Relaxed structures: Fm-3m Li3Sb(111) on Pnma PbBr2(001)

2 cells of Li3Sb(111) on 1 of PbBr2(001), with [1-10] along [010]; the film is strained by +2.5% and +0.2% in the plane and +0.2% along its normal. The learned potential PET-MAD placed the film on the substrate, for up to three pairs of terminations. DFT then relaxed up to 6 Å on each side of the interface, with the rest of the substrate held and the rest of the film rigid, and the same atoms of each slab alone.

The interface (16 Br, 36 Li, 8 Pb and 12 Sb atoms), relaxed in r2SCAN+rVV10:
72
Lattice="4.7317 0 0 0 8.0107 0 0 0 53.76" pbc="T T F"
Br 3.554 7.851 6.523
Br 1.181 2.741 7.168
Pb 1.187 6.066 7.46
Pb 3.544 1.814 8.772
Br 3.555 4.969 8.943
Br 1.183 7.788 9.726
Br 1.183 3.863 11.415
Pb 3.549 5.88 12.097
Br 3.549 1.139 12.219
Br 1.183 6.871 13.718
Pb 1.183 2.13 13.84
Br 3.549 4.148 14.522
Br 3.549 0.142 16.202
Pb 1.183 6.136 16.884
Br 1.183 2.866 17.006
Br 3.549 5.145 18.505
Pb 3.549 1.875 18.627
Br 1.182 7.862 19.302
Br 1.173 4.185 21.03
Pb 3.536 6.06 21.497
Br 3.548 1.19 21.757
Br 1.165 7 23.62
Pb 1.208 2.081 23.668
Br 3.53 4.141 23.872
Li 1.583 5.176 25.348
Li 1.147 7.705 26.155
Li 3.697 3.724 26.324
Sb 1.282 2.403 26.886
Sb 3.541 6.358 27.206
Li 3.612 1.064 27.802
Li 1.162 5.06 28.051
Li 1.274 7.666 28.946
Li 3.498 3.888 29.073
Li 1.173 2.416 29.863
Li 3.585 6.486 29.947
Sb 3.55 1.15 30.809
Sb 1.196 5.099 30.871
Li 3.556 3.809 31.794
Li 1.19 7.814 31.794
Li 1.19 2.475 32.735
Li 3.556 6.481 32.735
Li 3.556 1.144 33.678
Li 1.19 5.149 33.678
Sb 3.556 3.812 34.624
Sb 1.19 7.817 34.624
Li 1.19 2.474 35.568
Li 3.556 6.479 35.568
Li 3.556 1.14 36.509
Li 1.19 5.145 36.509
Li 3.556 3.814 37.452
Li 1.19 7.82 37.452
Sb 1.19 2.477 38.398
Sb 3.556 6.482 38.398
Li 3.556 1.139 39.342
Li 1.19 5.144 39.342
Li 3.556 3.81 40.283
Li 1.19 7.816 40.283
Li 1.19 2.479 41.226
Li 3.556 6.485 41.226
Sb 3.556 1.142 42.172
Sb 1.19 5.147 42.172
Li 3.56 3.784 43.071
Li 1.199 7.87 43.199
Li 3.575 6.348 43.927
Li 1.201 2.671 44.066
Li 3.563 1.189 44.846
Li 1.2 5.304 45.277
Sb 3.564 3.853 45.874
Sb 1.197 0.013 46.16
Li 1.2 2.798 46.756
Li 3.559 6.452 46.809
Li 3.565 1.293 47.293

The strained slab of Fm-3m Li3Sb(111) alone (36 Li and 12 Sb atoms), relaxed in r2SCAN+rVV10:
48
Lattice="4.7317 0 0 0 8.0107 0 0 0 34.56" pbc="T T F"
Li 1.181 4.97 6.482
Li 1.181 7.83 6.934
Li 3.547 3.467 6.987
Sb 3.546 6.245 7.629
Sb 1.181 2.421 7.889
Li 3.548 0.957 8.497
Li 1.181 5.086 8.958
Li 3.549 3.569 9.654
Li 1.184 7.96 9.822
Li 3.545 6.392 10.576
Li 1.179 2.518 10.703
Sb 3.543 1.105 11.539
Sb 1.177 5.157 11.653
Li 3.54 3.82 12.539
Li 1.174 7.825 12.539
Li 1.174 2.486 13.48
Li 3.54 6.492 13.48
Li 3.541 1.155 14.423
Li 1.175 5.161 14.423
Sb 3.54 3.823 15.369
Sb 1.174 7.828 15.369
Li 1.174 2.485 16.313
Li 3.54 6.49 16.313
Li 3.54 1.151 17.254
Li 1.174 5.157 17.254
Li 3.541 3.825 18.197
Li 1.175 7.831 18.197
Sb 1.174 2.488 19.143
Sb 3.54 6.493 19.143
Li 3.54 1.15 20.087
Li 1.174 5.155 20.087
Li 3.54 3.821 21.028
Li 1.174 7.827 21.028
Li 1.175 2.49 21.971
Li 3.541 6.496 21.971
Sb 3.54 1.153 22.917
Sb 1.174 5.158 22.917
Li 3.545 3.795 23.816
Li 1.183 7.881 23.944
Li 3.559 6.359 24.672
Li 1.186 2.682 24.812
Li 3.547 1.2 25.591
Li 1.184 5.315 26.022
Sb 3.549 3.864 26.619
Sb 1.181 0.025 26.905
Li 1.184 2.809 27.501
Li 3.543 6.463 27.554
Li 3.55 1.304 28.039
